Relaxed structures: amorphous SiO2/HfO2 with an oxide layer of 50% Li and 50% Nd

Each slab has the added oxide between SiO2 below and HfO2 above. Learned potentials melted, quenched and relaxed it. DFT then relaxed only its middle, for up to 12 steps.

A slab (Hf24Li4Nd4O104Si24), relaxed in r2SCAN:
160
Lattice="10.5 0 0 0 10.5 0 0 0 29" pbc="T T F"
O 0.125 0.099 5.498
O 0.422 7.996 5.556
O 2.744 9.601 5.705
O 8.546 9.056 5.802
O 8.246 1.367 5.922
Si 1.164 9.407 5.964
O 7.656 3.997 6.107
O 8.871 6.288 6.065
Si 9.131 0.048 6.205
Si 9.46 7.758 6.285
O 6.388 6.367 6.642
O 4.395 0.877 6.655
O 4.925 8.612 6.72
Si 7.702 5.45 6.841
Si 7.792 2.586 6.912
Si 3.871 9.848 6.89
O 3.899 6.18 7.362
Si 5.206 7.167 7.403
O 3.931 3.467 7.466
O 6.352 2.299 7.566
O 1.158 9.436 7.575
Si 4.771 2.083 7.698
O 9.299 10.493 7.834
O 9.624 7.905 7.921
O 8.867 2.793 8.123
Si 3.706 4.853 8.298
O 7.91 5.144 8.447
Si 10.282 9.322 8.382
O 3.472 9.816 8.477
O 2.251 5.004 8.997
O 5.641 7.363 8.968
O 4.45 1.598 9.211
Si 8.786 3.986 9.234
O 4.89 4.974 9.467
O 10.217 4.552 9.631
Si 3.897 0.179 9.741
O 0.011 9.652 9.946
Si 1.215 4.743 10.215
Si 5.544 6.307 10.206
O 2.487 0.256 10.493
O 7.938 3.332 10.49
O 5.042 10.078 10.694
O 1.7 3.315 10.843
O 7.059 6.337 10.838
Li 8.723 9.576 11.015
Si 1.139 10.13 11.059
O 1.108 6.041 11.219
O 8.371 0.763 11.315
O 4.585 6.724 11.44
O 9.379 7.543 11.49
Si 7.633 2.107 11.56
O 1.312 8.711 11.843
O 0.629 0.91 11.908
O 6.04 1.719 11.967
Si 8.101 6.604 12.035
Si 0.441 7.295 12.049
Si 1.257 2.405 12.131
Si 5.31 0.227 12.169
O 8.783 5.235 12.47
O 0.054 3.345 12.699
O 6.387 9.743 12.924
O 3.944 0.221 12.983
Si 4.614 6.186 13.019
O 8.018 2.8 13.085
O 2.404 2.439 13.244
Si 9.182 3.948 13.344
O 5.66 5.048 13.255
O 7.552 7.453 13.306
O 3.095 5.955 13.512
Li 5.711 3.283 13.557
O 0.435 7.174 13.643
O 4.992 7.629 13.916
Si 6.42 8.445 13.96
Nd 1.583 4.422 14.625
Hf 3.459 1.254 14.718
Nd 2.468 7.958 14.719
Nd 7.443 0.864 14.793
O 5.287 1.835 14.798
O 9.677 4.367 14.788
Li 9.752 8.305 14.789
O 9.689 10.434 14.875
O 6.947 9.075 15.333
O 2.941 10.028 15.636
O 2.39 2.62 15.817
O 1.863 6.213 15.942
O 8.12 2.34 16.182
Li 9.487 3.546 16.36
O 0.611 8.925 16.411
Si 10.243 10.327 16.364
O 0.762 0.847 17.23
O 8.973 0.044 17.414
O 0.799 4.201 17.522
O 6.304 0.718 17.645
O 5.969 4.074 17.562
O 3.056 7.808 17.647
O 5.841 7.929 17.572
O 8.625 7.88 17.64
O 3.331 4.286 17.729
Nd 7.197 6.024 17.7
Hf 2.236 9.677 17.722
O 3.384 0.878 17.78
O 8.644 4.209 17.839
Hf 2.118 2.583 17.878
Hf 7.233 2.596 17.928
Hf 2.122 5.891 17.867
Hf 7.169 9.393 17.97
O 0.522 6.221 19.035
O 0.594 9.458 19.095
Hf 9.948 0.728 19.221
Hf 4.713 4.239 19.222
Hf 10.001 4.333 19.198
Hf 4.583 7.772 19.18
Hf 9.779 7.819 19.248
Hf 4.783 0.771 19.252
O 0.566 2.433 19.307
O 5.712 6.029 19.387
O 5.807 2.494 19.531
O 5.823 9.493 19.52
O 8.525 2.27 19.554
O 3.232 6.054 19.648
O 3.284 9.54 19.585
O 3.266 2.571 19.657
O 8.597 6.051 19.694
O 8.498 9.54 19.687
O 4.418 0.759 21.311
O 9.671 0.761 21.323
O 4.419 4.266 21.316
O 9.67 4.263 21.324
O 4.418 7.759 21.313
O 9.671 7.758 21.323
O 1.892 0.759 21.509
O 7.143 0.76 21.513
O 1.889 4.263 21.503
O 7.144 4.261 21.513
O 1.888 7.757 21.509
O 7.143 7.761 21.515
Hf 3.008 2.512 21.791
Hf 8.261 2.51 21.803
Hf 3.009 6.01 21.796
Hf 8.261 6.012 21.807
Hf 3.006 9.508 21.793
Hf 8.259 9.511 21.805
Hf 0.426 0.759 22.904
Hf 5.669 0.759 22.897
Hf 0.427 4.26 22.904
Hf 5.673 4.261 22.901
Hf 0.424 7.758 22.907
Hf 5.668 7.76 22.901
O 1.573 2.513 23.32
O 4.376 2.511 23.265
O 6.817 2.51 23.325
O 9.63 2.51 23.278
O 1.573 6.005 23.327
O 4.375 6.019 23.274
O 6.816 6.009 23.329
O 9.628 6.016 23.283
O 1.574 9.507 23.326
O 4.375 9.512 23.266
O 6.817 9.511 23.329
O 9.632 9.512 23.276

A slab (Hf24Li4Nd4O104Si24), relaxed in r2SCAN:
160
Lattice="10.5 0 0 0 10.5 0 0 0 28" pbc="T T F"
O 7.008 1.477 5.064
O 7.602 4.289 5.097
O 7.91 9.407 5.149
O 3.692 1.853 5.264
O 8.846 6.849 5.322
O 3.615 4.779 5.364
O 2.352 7.379 5.44
O 5.194 10.15 5.468
O 0.074 8.82 5.672
Si 6.789 10.482 5.708
Si 7.038 2.917 5.834
O 2.514 9.981 5.766
Si 9.007 8.393 5.875
Si 3.836 0.393 6.018
Si 3.943 3.288 6.019
Si 7.943 5.652 5.969
Si 2.973 6.073 6.187
Si 1.629 8.667 6.16
O 6.534 6.389 6.281
O 5.534 3.272 6.374
O 1.665 5.462 6.938
O 8.116 2.613 7
O 2.869 3.189 7.248
O 4.109 6.675 7.193
O 8.678 5.124 7.333
O 6.96 10.434 7.329
O 8.649 8.45 7.473
O 3.984 0.674 7.623
O 0.127 3.354 7.552
Si 5.672 6.67 7.613
Si 1.584 4.051 7.716
Si 9.042 3.619 7.848
O 1.655 8.47 7.786
Si 7.398 9.168 8.249
O 6.181 8.06 8.308
O 5.913 5.393 8.581
Si 3.66 0.562 9.24
O 2.136 0.029 9.304
O 8.503 3.392 9.337
O 1.703 4.291 9.279
Si 1.691 8.987 9.31
O 8.009 9.32 9.747
O 4.688 9.9 9.834
O 0.191 8.937 9.853
Si 5.386 5.599 10.137
O 2.835 8.17 10.185
O 3.628 1.841 10.271
O 3.86 5.167 10.443
Si 2.25 4.903 10.638
O 5.353 7.193 10.578
Si 8.162 4.086 10.745
O 9.119 5.39 10.727
Si 4.351 8.535 10.691
Si 9.343 9.143 10.72
O 6.553 4.732 10.933
O 1.22 6.135 10.977
Si 10.208 6.245 11.573
O 9.386 7.686 11.584
O 2.134 3.736 11.743
Si 2.926 2.223 11.774
O 9.279 10.266 11.814
O 8.322 3.036 11.908
Li 7.449 6.819 12.142
O 1.815 1.228 12.335
O 4.495 8.918 12.256
O 4.088 2.604 12.83
O 10.312 5.649 13.051
Nd 9.94 1.483 13.245
Nd 6.276 3.327 13.242
O 6.909 8.176 13.348
Li 8.698 9.141 13.371
O 7.733 5.263 13.485
Si 5.524 8.987 13.529
O 5.679 0.038 13.957
Si 9.222 5.1 14.139
Li 2.314 0.811 14.194
O 7.729 1.58 14.156
O 2.437 6.431 14.157
O 5.115 4.966 14.358
Nd 2.868 4.304 14.526
O 9.658 3.623 14.593
O 9.73 10.047 14.582
O 4.81 8.27 14.805
Si 6.557 0.94 15.02
O 1.32 2.216 15.043
O 1.857 9.71 15.076
Nd 6.542 6.445 15.211
Hf 2.756 7.982 15.224
O 9.138 6.194 15.335
O 5.65 2.279 15.374
Hf 0.093 9.654 16.253
O 6.819 0.117 16.392
Hf 0.125 2.864 16.458
O 1.158 4.733 16.578
O 1.215 7.651 16.586
O 3.665 4.296 16.789
O 9.682 1.01 16.922
O 3.743 8.013 17.042
O 9.293 8.17 17.011
O 4.164 0.891 17.143
O 9.231 4.314 17.134
Hf 10.212 6.202 17.128
Hf 5.087 2.935 17.22
O 6.277 4.769 17.326
O 6.359 7.71 17.305
Hf 5.223 9.538 17.423
Li 5.06 6.253 17.785
O 1.466 9.876 18.014
O 1.452 2.562 18.054
O 6.721 2.414 18.256
Hf 8.134 0.898 18.378
Hf 2.399 4.521 18.362
Hf 2.643 0.94 18.486
Hf 7.84 4.207 18.49
Hf 2.34 7.913 18.48
Hf 7.933 8.165 18.497
O 1.118 6.212 18.703
O 8.745 6.22 18.8
O 6.637 9.826 18.761
O 3.861 2.801 18.945
O 9.08 2.603 19.034
O 3.666 6.172 18.955
O 3.843 9.622 19.002
O 9.152 9.745 19.019
O 7.87 0.934 20.605
O 2.62 0.951 20.606
O 2.621 4.445 20.599
O 7.87 4.435 20.6
O 7.87 7.938 20.603
O 2.62 7.954 20.602
O 5.149 0.942 20.798
O 10.399 0.945 20.801
O 5.149 4.442 20.795
O 10.399 4.442 20.801
O 5.149 7.945 20.797
O 10.397 7.947 20.802
Hf 4.034 2.693 21.084
Hf 9.285 2.692 21.087
Hf 4.037 6.194 21.081
Hf 9.287 6.191 21.086
Hf 4.033 9.695 21.088
Hf 9.283 9.694 21.09
Hf 1.37 0.947 22.192
Hf 6.619 0.937 22.189
Hf 1.375 4.445 22.187
Hf 6.622 4.437 22.185
Hf 1.372 7.948 22.189
Hf 6.62 7.938 22.188
O 0.224 2.697 22.617
O 2.668 2.7 22.561
O 5.473 2.691 22.612
O 7.914 2.686 22.558
O 0.23 6.197 22.612
O 2.671 6.197 22.553
O 5.477 6.191 22.609
O 7.919 6.182 22.558
O 0.223 9.699 22.618
O 2.665 9.699 22.563
O 5.472 9.69 22.616
O 7.914 9.683 22.564

A slab (Hf24Li4Nd4O104Si24), relaxed in r2SCAN:
160
Lattice="10.5 0 0 0 10.5 0 0 0 29" pbc="T T F"
O 0.666 5.363 5.488
O 9.705 2.914 5.57
O 4.953 0.424 5.928
O 2.442 7.147 5.857
O 10.183 0.298 5.997
O 7.594 1.298 6.008
O 0.193 8.203 6.094
O 2.316 9.972 6.094
Si 9.18 1.547 6.346
Si 10.303 4.247 6.303
O 4.221 5.457 6.336
Si 0.956 6.766 6.311
O 5.508 2.968 6.464
Si 6.073 1.426 6.61
O 6.653 5.391 6.601
O 4.506 8.368 6.556
Si 0.749 9.684 6.56
Si 3.874 9.891 6.631
O 9.153 5.271 6.762
Si 3.725 6.947 6.793
Si 5.353 4.503 6.981
O 0.578 3.699 7.625
Si 7.882 5.614 7.607
O 9.308 1.839 7.945
O 0.909 6.389 7.91
O 6.154 0.969 8.176
O 0.769 9.697 8.193
O 3.804 10.355 8.195
O 7.91 7.113 8.257
O 3.369 6.848 8.39
O 5.13 4.514 8.602
Si 10.492 2.656 8.72
O 7.689 4.542 8.828
Si 4.909 0.551 9.145
O 1.204 1.643 9.098
Si 2.011 6.292 9.096
Si 0.955 0.075 9.536
Si 6.334 4.725 9.7
O 4.293 1.967 9.769
O 2.117 4.813 9.765
Si 8.043 7.001 9.906
O 9.831 3.296 10.057
O 1.446 7.304 10.205
O 9.471 6.258 10.33
O 10.074 0.079 10.419
O 6.702 6.153 10.409
O 2.072 9.963 10.549
O 5.28 10.198 10.464
O 7.974 8.381 10.721
O 6.049 3.69 10.877
Si 4.699 2.808 11.105
Si 0.3 6.751 11.208
Si 2.048 4.357 11.332
Si 9.955 3.265 11.698
O 3.559 3.848 11.667
O 1.111 3.137 11.827
Si 5.076 0.1 12.048
Si 9.936 0.381 12.005
O 1.243 5.636 12.046
O 10.181 7.958 12.035
O 5.142 1.736 12.216
Si 8.605 8.365 12.24
Si 2.116 9.809 12.188
O 9.344 1.857 12.276
O 9.4 4.433 12.605
O 3.57 10.342 12.611
O 0.88 0.238 12.717
O 8.804 9.932 12.691
Li 7.913 5.481 12.768
O 2.007 8.383 12.92
O 6.099 9.883 13
O 7.906 7.343 13.218
Li 5.1 9.163 14.45
Nd 7.386 0.6 14.535
Si 1.589 7.947 14.473
O 0.117 7.305 14.63
O 6.409 2.508 14.733
O 2.582 6.638 14.723
Nd 0.483 5.027 14.789
O 5.727 7.581 15.195
Li 7.1 3.991 15.504
O 1.985 9.161 15.454
Nd 4.334 2.404 15.555
O 8.844 5.022 15.623
Nd 8.041 7.375 15.591
O 5.505 0.007 15.742
O 2.256 3.862 15.72
O 5.275 4.724 15.757
Hf 4.276 6.456 15.777
O 8.754 9.785 15.866
O 0.463 5.56 17.326
O 3.858 8.07 17.273
O 0.066 3.101 17.394
O 7.195 5.935 17.441
O 7.307 3.32 17.462
O 0.192 8.234 17.486
Hf 2.052 9.416 17.475
O 4.019 3.11 17.639
O 3.748 5.614 17.579
O 7.292 8.63 17.589
Hf 5.318 9.709 17.586
O 3.514 0.197 17.734
Hf 9.055 4.57 17.653
Hf 2.109 4.217 17.753
Hf 9.25 9.661 17.795
Hf 5.57 4.506 17.942
O 0.642 0.267 17.986
O 6 0.709 18.598
O 8.842 0.821 18.82
Hf 0.139 1.961 19.016
Hf 0.357 6.938 19.033
Li 3.993 1.807 19.117
Hf 7.262 2.075 19.107
O 9.059 5.986 19.112
Hf 3.758 7.025 19.131
Hf 7.241 7.212 19.068
O 2.044 5.821 19.312
O 5.529 5.981 19.349
O 1.866 3.007 19.383
O 2.091 8.441 19.364
O 9.051 3.298 19.506
O 5.43 8.503 19.451
O 9.027 8.49 19.52
O 5.706 3.319 19.579
O 0.275 2.06 21.182
O 3.777 2.057 21.177
O 7.276 2.061 21.177
O 0.283 7.31 21.164
O 3.777 7.309 21.175
O 7.277 7.311 21.168
O 0.283 4.585 21.366
O 3.78 4.585 21.367
O 7.28 4.588 21.365
O 0.281 9.84 21.361
O 3.782 9.836 21.373
O 7.279 9.839 21.368
Hf 9.03 8.726 21.647
Hf 2.031 3.47 21.661
Hf 5.53 3.471 21.656
Hf 9.029 3.473 21.661
Hf 2.03 8.722 21.653
Hf 5.531 8.723 21.658
Hf 0.279 0.805 22.762
Hf 3.781 0.808 22.762
Hf 7.28 0.81 22.761
Hf 0.283 6.062 22.75
Hf 3.781 6.056 22.757
Hf 7.281 6.061 22.753
O 2.03 2.102 23.137
O 5.528 2.102 23.131
O 9.023 2.106 23.139
O 2.025 7.354 23.128
O 5.533 7.351 23.13
O 9.031 7.356 23.117
O 2.033 4.912 23.182
O 5.531 4.91 23.181
O 9.032 4.916 23.18
O 2.026 10.159 23.181
O 5.533 10.16 23.189
O 9.032 10.162 23.178

A slab (Hf24Li4Nd4O104Si24), relaxed in r2SCAN:
160
Lattice="10.5 0 0 0 10.5 0 0 0 29" pbc="T T F"
O 9.567 7.525 5.401
O 6.724 8.22 5.379
O 1.742 6.793 5.857
O 4.538 7.1 5.9
Si 8.147 7.855 6.169
Si 5.357 8.448 6.318
Si 0.199 6.823 6.379
O 7.968 3.675 6.549
O 10.166 5.298 6.629
Si 3.17 6.574 6.629
O 4.016 9.436 6.66
O 6.979 1.038 6.842
O 5.403 3.307 6.829
O 3.407 5.007 6.88
O 7.877 6.436 7.013
O 8.493 9.266 6.951
Si 6.842 2.643 7.177
Si 8.683 5.002 7.235
O 6.141 8.973 7.675
Si 7.304 10.127 7.662
Si 4.506 4.257 7.796
O 0.11 7.643 7.781
O 3.148 7.397 8.033
Si 3.329 9.028 8.108
O 1.824 9.548 8.358
O 5.345 5.358 8.709
O 6.963 2.756 8.787
O 3.683 3.305 8.807
O 8.854 4.557 8.808
Si 0.592 8.653 8.945
O 7.638 0.006 9.189
O 9.391 1.949 9.435
O 4.172 9.455 9.424
O 10.077 9.801 9.428
Si 8.359 3.159 9.548
Si 9.048 0.401 9.954
Li 8.538 6.118 10.162
Si 3.668 2.94 10.405
Si 5.376 5.322 10.39
O 1.041 8.014 10.361
O 4.06 1.359 10.601
Si 3.985 10.253 10.795
O 4.965 3.832 10.855
O 4.503 6.502 11.041
O 8.099 3.284 11.129
O 6.872 5.465 11.081
O 9.965 5.813 11.119
Li 1.12 4.724 11.17
O 2.414 3.335 11.282
O 8.812 0.427 11.502
O 2.668 9.723 11.556
O 5.347 9.861 11.591
Si 1.648 8.459 11.823
Si 7.379 4.32 12.221
O 2.36 7.087 12.303
Nd 6.931 1.216 12.394
Si 3.909 6.685 12.591
Si 9.957 5.662 12.698
O 6.468 3.349 13.059
O 0.642 4.673 13.084
O 0.727 8.956 13.054
O 8.49 4.986 13.18
Si 5.375 9.359 13.187
O 4.518 8.024 13.309
O 4.073 5.36 13.435
O 6.984 9.147 13.35
O 9.851 6.972 13.625
Nd 2.352 3.438 13.814
O 5.071 0.273 13.885
O 8.065 0.778 14.406
Si 0.094 8.332 14.466
Si 7.751 9.704 14.712
Li 9.797 1.499 14.775
O 1.222 1.65 14.919
O 6.268 6.302 14.919
O 8.99 8.689 14.914
O 4.208 3.116 15
Hf 4.93 5.006 15.481
Nd 8.335 6.215 15.502
O 0.861 7.251 15.479
O 0.539 9.675 15.519
O 2.679 5.218 15.644
Nd 5.491 1.57 15.827
Si 1.518 0.433 15.929
O 6.736 9.607 15.933
O 10.492 4.751 16.024
O 6.544 3.801 16.063
Si 1.258 5.799 16.107
O 3.061 0.046 16.246
O 0.865 0.699 17.453
O 5.114 5.484 17.554
O 8.591 8.081 17.56
O 8.401 5.458 17.747
O 1.271 5.936 17.744
O 5.014 8.211 17.668
O 8.522 0.132 17.792
O 5.263 0.243 17.782
O 8.613 2.963 17.769
O 1.645 8.656 17.935
O 4.864 2.894 18.029
Hf 6.859 9.318 17.982
Hf 10.209 9.377 18
Hf 3.513 9.475 17.999
Hf 6.748 4.076 18.073
Hf 10.302 4.162 18.137
O 1.676 3.239 18.228
Li 3.325 4.263 18.186
Hf 5 6.735 19.207
Hf 5.207 1.494 19.35
Hf 8.555 1.543 19.262
Hf 1.35 1.605 19.257
Hf 8.531 6.791 19.275
Hf 1.663 7.052 19.366
O 6.803 7.895 19.44
O 3.234 0.505 19.519
O 10.25 7.963 19.483
O 6.862 2.66 19.571
O 3.412 8.108 19.6
O 6.807 0.12 19.743
O 10.307 0.13 19.699
O 10.205 2.685 19.657
O 6.694 5.398 19.731
O 10.19 5.399 19.745
O 3.264 5.549 19.716
O 1.508 1.34 21.408
O 5.02 1.341 21.405
O 8.513 1.347 21.405
O 1.516 6.589 21.4
O 5.011 6.592 21.402
O 8.512 6.595 21.4
O 1.514 4.06 21.596
O 5.013 4.062 21.592
O 8.513 4.067 21.6
O 1.511 9.312 21.597
O 5.012 9.314 21.602
O 8.512 9.317 21.596
Hf 3.263 5.178 21.883
Hf 6.762 5.181 21.883
Hf 10.264 5.179 21.883
Hf 3.262 10.426 21.888
Hf 6.762 10.432 21.89
Hf 10.262 10.432 21.889
Hf 1.512 2.593 22.991
Hf 5.014 2.595 22.987
Hf 8.512 2.594 22.991
Hf 1.511 7.84 22.986
Hf 5.011 7.841 22.989
Hf 8.511 7.845 22.985
O 3.265 1.298 23.357
O 6.766 1.3 23.365
O 10.26 1.299 23.366
O 3.263 3.74 23.413
O 6.76 3.743 23.412
O 10.264 3.742 23.414
O 3.263 6.546 23.358
O 6.761 6.549 23.357
O 10.264 6.548 23.354
O 3.259 8.988 23.416
O 6.762 8.99 23.415
O 10.26 8.989 23.413

A slab (Hf24Li4Nd4O104Si24), relaxed in r2SCAN:
160
Lattice="10.5 0 0 0 10.5 0 0 0 28" pbc="T T F"
O 8.241 4.316 5.101
O 5.349 4.508 5.233
O 0.232 5.026 5.22
O 10.277 2.437 5.622
O 2.716 5.594 5.634
O 0.695 7.567 5.691
Si 9.689 3.949 5.806
Si 6.854 4.629 5.916
O 0.072 10.287 5.869
Si 1.188 6.043 6.038
O 2.595 9.152 6.049
O 8.18 1.117 6.063
Si 3.985 4.705 6.159
O 5.634 1.477 6.282
Si 9.772 1.103 6.421
O 3.477 3.138 6.398
O 6.851 6.189 6.425
Si 0.996 9.025 6.357
O 5.046 8.304 6.862
Si 7.044 1.832 6.977
Si 4.295 1.884 7.095
O 6.988 3.467 7.067
Si 3.743 9.258 7.199
O 3.729 0.395 7.412
O 9.613 4.097 7.434
O 4.532 5.652 7.409
Si 5.669 6.847 7.365
O 0.929 5.877 7.649
O 0.747 9.041 7.968
O 9.845 1.242 8.072
O 7.288 1.22 8.474
O 4.702 2.615 8.479
Si 10.188 5.199 8.472
O 3.22 8.6 8.592
O 8.946 6.193 8.756
O 6.398 7.083 8.79
Si 1.813 9.135 9.197
Li 5.557 1.246 9.334
Si 8.766 1.238 9.318
O 2.008 0.172 9.646
Li 9.377 8.807 9.616
Si 7.661 6.378 9.826
O 0.258 4.655 9.884
O 6.71 4.799 10.043
O 8.552 2.702 10.095
O 9.119 0.011 10.235
Nd 4.169 4.294 10.193
O 1.224 8.201 10.368
O 7.804 7.979 10.518
O 4.437 0.379 10.744
Si 2.843 0.894 10.83
Si 7.285 3.424 10.825
O 3.013 6.177 10.766
O 6.103 2.25 10.917
O 2.858 2.506 10.927
O 8.681 5.761 11.12
Si 10.159 5.151 11.328
Si 1.937 7.127 11.452
Si 5.617 0.897 11.807
O 6.884 10.368 11.765
Si 7.515 8.839 11.883
O 0.652 6.237 11.982
O 2.152 0.489 12.227
O 7.468 3.792 12.371
O 10.068 3.921 12.419
O 4.59 3.973 12.442
O 6.221 8.14 12.585
O 2.292 8.024 12.741
O 8.765 8.578 12.924
O 4.935 1.142 13.231
Nd 0.459 9.903 13.341
Si 8.714 4.034 13.355
Nd 2.868 2.354 13.473
O 4.831 6.371 13.623
Si 4.616 4.768 13.818
O 8.819 5.504 14.024
Si 5.721 7.659 14.009
O 9.199 0.404 14.356
O 3.063 4.678 14.36
O 8.523 2.951 14.487
Hf 8.988 7.308 14.63
Li 5.411 10.493 14.686
O 1.453 1.054 14.799
Nd 2.66 6.979 14.773
O 0.375 8.05 14.866
O 4.714 8.538 14.918
O 5.653 4.344 14.97
O 6.958 7.538 15.09
Si 8.415 1.496 15.189
O 6.895 1.03 15.616
O 9.268 1.895 16.574
O 9.344 6.9 16.607
O 2.042 9.567 16.643
Hf 0.806 1.016 16.676
O 4.26 6.405 16.682
O 1.596 6.418 16.806
O 4.281 2.789 16.866
Hf 5.448 4.587 16.946
O 9.926 9.861 16.928
O 1.341 2.92 16.996
Hf 5.632 7.999 16.987
O 4.925 9.996 17.009
Hf 0.608 8.166 17.156
Hf 5.749 1.382 17.337
Li 0.704 4.673 17.352
O 6.858 3.256 17.53
O 6.679 6.098 17.555
O 7.344 8.501 17.934
Hf 8.434 6.516 18.329
Hf 3.241 9.828 18.335
O 2.043 0.966 18.365
Hf 8.616 2.716 18.358
Hf 2.85 2.91 18.385
Hf 2.974 6.309 18.416
Hf 8.645 9.947 18.446
O 7.322 0.975 18.509
O 9.341 4.648 18.598
O 1.992 8.135 18.712
O 4.454 4.646 18.775
O 1.92 4.673 18.795
O 4.572 8.054 18.755
O 4.489 1.146 18.923
O 9.856 1.157 18.923
O 9.768 8.097 18.876
O 3.343 2.875 20.51
O 8.593 2.869 20.511
O 3.342 6.37 20.51
O 8.592 6.372 20.51
O 3.341 9.869 20.509
O 8.591 9.871 20.511
O 0.623 2.87 20.706
O 5.871 2.87 20.708
O 0.62 6.366 20.707
O 5.871 6.372 20.705
O 0.618 9.869 20.706
O 5.872 9.871 20.707
Hf 4.759 1.12 20.991
Hf 10.007 1.12 20.992
Hf 4.757 4.621 20.993
Hf 10.007 4.617 20.993
Hf 4.757 8.121 20.992
Hf 10.006 8.117 20.992
Hf 2.095 2.869 22.096
Hf 7.345 2.87 22.097
Hf 2.094 6.367 22.096
Hf 7.343 6.37 22.095
Hf 2.093 9.868 22.093
Hf 7.345 9.87 22.097
O 0.95 1.12 22.519
O 3.391 1.121 22.462
O 6.199 1.119 22.522
O 8.642 1.123 22.468
O 0.948 4.618 22.523
O 3.391 4.623 22.468
O 6.198 4.621 22.52
O 8.639 4.621 22.465
O 0.95 8.118 22.517
O 3.392 8.12 22.467
O 6.2 8.122 22.519
O 8.642 8.12 22.468

A slab (Hf24Li4Nd4O104Si24), relaxed in r2SCAN:
160
Lattice="10.5 0 0 0 10.5 0 0 0 28" pbc="T T F"
O 6.974 1.133 5.079
O 1.548 0.157 5.303
O 4.211 0.313 5.26
O 9.504 0.503 5.269
O 8.792 3.213 5.269
Si 8.408 1.641 5.668
O 10.424 8.464 5.797
Si 5.689 0.572 5.93
O 9.564 5.928 5.917
Si 2.854 0.858 5.975
Si 0.152 10.073 5.963
O 3.076 2.492 6.05
Si 8.686 4.574 6.214
O 7.142 5.053 6.196
O 6.045 9.573 6.424
Si 9.586 7.378 6.694
O 4.683 4.481 6.813
O 8.088 7.968 6.793
O 5.433 1.809 6.966
Si 4.251 2.934 7.112
O 8.391 1.663 7.302
Si 5.97 5.375 7.259
O 5.741 6.997 7.338
Si 6.633 8.383 7.337
O 2.651 0.529 7.586
O 0.504 2.255 7.641
O 0.215 10.229 7.598
O 9.149 4.119 7.708
Si 9.465 2.589 8.104
Si 1.196 0.878 8.219
O 10.138 7.206 8.227
O 3.826 2.789 8.652
O 6.43 4.784 8.695
O 6.766 9.087 8.779
Li 9.709 9.734 9.232
O 6.923 1.202 9.704
O 9.232 2.275 9.675
O 8.226 6.196 9.675
O 1.165 0.61 9.797
O 3.629 5.186 9.843
Si 9.685 6.816 9.763
Si 6.526 10.163 9.96
Si 3.756 3.642 10.066
Si 7.043 5.184 10.105
O 4.968 9.954 10.294
O 9.596 8.294 10.421
Si 7.834 2.237 10.635
O 2.333 3.038 10.708
O 7.583 3.838 10.736
O 0.138 5.957 10.746
Li 3.581 6.708 10.658
O 9.492 0.06 11.119
O 4.877 3.14 11.12
O 6.1 5.989 11.157
O 7.315 9.585 11.232
Si 0.427 0.725 11.256
O 3.099 8.676 11.518
Si 8.772 8.97 11.701
Si 4.536 9.444 11.746
O 0.336 2.188 11.967
O 7.659 1.814 12.164
Si 1.681 3.141 12.155
O 7.955 7.504 12.244
O 1.279 10.317 12.331
Si 0.455 5.97 12.378
Si 6.451 6.986 12.378
O 5.352 8.183 12.438
O 1.435 4.671 12.627
O 1.275 7.383 12.631
Si 1.949 8.828 12.713
O 4.588 0.104 12.812
O 9.508 9.124 13.142
Nd 5.209 2.468 13.216
O 2.505 2.443 13.379
O 9.808 5.911 13.446
Nd 8.634 0.723 13.917
O 6.401 6.29 13.886
O 2.488 9.276 14.181
O 4.478 4.43 14.268
Hf 2.054 0.749 14.539
Nd 8.601 7.446 14.619
O 7.274 9.379 14.622
O 6.935 1.892 14.872
Li 2.599 4.161 14.904
Si 5.105 5.769 14.858
O 4.045 7.001 14.933
Nd 5.14 9.496 14.892
O 0.164 1.315 14.993
O 3.952 1.169 15.159
O 5.547 5.664 16.434
O 9.63 8.488 16.53
O 1.965 0.467 16.639
O 1.94 5.669 16.633
O 2.081 2.971 16.7
O 9.139 5.939 16.709
Hf 7.183 1.988 16.82
O 9.007 3.106 16.783
O 5.373 3.035 16.868
O 2.02 8.212 16.872
O 5.282 8.253 16.858
Hf 3.632 6.97 17.008
O 5.799 0.46 17.128
O 8.689 0.582 17.071
Hf 0.107 1.717 17.072
Hf 3.784 1.73 17.148
Hf 0.346 6.887 17.211
Li 6.912 6.965 17.448
Hf 9.126 9.46 18.202
Hf 2.004 4.305 18.278
Hf 5.541 4.426 18.325
Hf 8.938 4.517 18.265
Hf 1.979 9.633 18.31
O 3.78 5.514 18.417
Hf 5.38 9.481 18.395
O 0.249 0.239 18.488
O 3.684 0.246 18.528
O 7.198 5.516 18.539
O 0.285 5.493 18.65
O 0.31 2.974 18.718
O 7.22 2.969 18.742
O 7.285 8.625 18.68
O 3.684 3.002 18.812
O 0.253 8.205 18.812
O 3.702 8.227 18.811
O 1.989 4.171 20.448
O 1.992 9.418 20.443
O 5.501 9.419 20.445
O 8.995 9.419 20.444
O 5.5 4.169 20.451
O 8.997 4.171 20.451
O 1.991 1.642 20.643
O 5.497 1.641 20.64
O 8.993 1.643 20.645
O 1.995 6.891 20.643
O 5.493 6.889 20.639
O 8.992 6.89 20.643
Hf 0.242 2.758 20.934
Hf 3.744 2.755 20.927
Hf 7.245 2.76 20.932
Hf 0.242 8.005 20.925
Hf 3.745 8.006 20.928
Hf 7.244 8.007 20.926
Hf 1.992 0.166 22.03
Hf 5.495 0.17 22.03
Hf 8.993 0.167 22.031
Hf 1.992 5.419 22.035
Hf 5.493 5.422 22.034
Hf 8.993 5.42 22.037
O 0.245 4.123 22.41
O 3.74 4.124 22.398
O 7.248 4.125 22.409
O 0.246 9.37 22.4
O 3.745 9.374 22.398
O 7.247 9.373 22.401
O 0.242 1.313 22.46
O 3.744 1.315 22.452
O 7.243 1.317 22.459
O 0.242 6.567 22.458
O 3.745 6.567 22.46
O 7.239 6.568 22.457
